Relaxed structures from a DFT study of these cases:
- solid Hf(C5H5)2(CH3Se)2 (CH3Se has SMILES C[Se-]); molecular crystal, 4 formula units per primitive cell
- gaseous Hf(C5H5)2(CH3Se)2 (CH3Se has SMILES C[Se-]); 4 formula units per primitive cell

They can include metastable forms, forms that only their symmetry keeps from distorting, and reference structures, such as a clean host or a free molecule. Many lattices were held, and may come from another functional.

The crystal (Hf(C5H5)2(CH3Se)2), relaxed in rev-vdW-DF2 with the lattice free:
{"group": "P4_12_12", "cell": {"a": 9.494, "c": 14.544}, "sites": [["C", "8b", 0.0114, 0.3471, 0.5304], ["C", "8b", 0.0187, 0.2899, 0.0263], ["C", "8b", 0.0443, 0.15, 0.1542], ["C", "8b", 0.101, 0.8508, 0.6285], ["C", "8b", 0.1165, 0.7637, 0.5502], ["C", "8b", 0.1176, 0.2388, 0.0919], ["H", "8b", 0.0421, 0.3598, 0.9689], ["H", "8b", 0.0534, 0.435, 0.5713], ["H", "8b", 0.079, 0.3278, 0.4703], ["H", "8b", 0.091, 0.0933, 0.2119], ["H", "8b", 0.0924, 0.8149, 0.8367], ["H", "8b", 0.0965, 0.6275, 0.0084], ["H", "8b", 0.2147, 0.7404, 0.5152], ["H", "8b", 0.2301, 0.2626, 0.093], ["Hf", "4a", 0.0351, 0.0351, 0], ["Se", "8b", 0.0139, 0.1777, 0.6103]]}

A free molecule (12 C, 16 H, 1 Hf and 2 Se atoms), relaxed in rev-vdW-DF2:
31
pbc="F F F"
H 1.476 -3.153 -2.654
H -0.252 -2.776 -2.373
H 0.834 -3.088 -0.971
H 2.952 -1.968 2.564
H 2.824 -0.198 2.321
H 2.952 -1.29 0.894
H 1.287 2.251 -1.979
H 2.806 1.282 0.029
H -1.018 3.162 -0.918
H 1.437 1.607 2.341
H -0.924 2.749 1.756
H -2.378 -0.989 2.001
H -1.674 -2.59 -0.052
H -2.965 1.445 0.999
H -1.838 -1.143 -2.333
H -2.617 1.345 -1.685
Se 1.279 -0.747 -1.894
Se 0.587 -1.411 1.856
C 0.766 -2.66 -1.979
C 2.555 -1.181 1.912
C 1.015 2.231 -0.926
C 1.82 1.727 0.137
C -0.198 2.707 -0.369
C 1.104 1.893 1.347
C -0.153 2.484 1.037
C -2.338 -0.701 0.953
C -1.974 -1.549 -0.134
C -2.644 0.578 0.426
C -2.055 -0.792 -1.328
C -2.453 0.53 -0.984
Hf -0.21 0.243 0.004
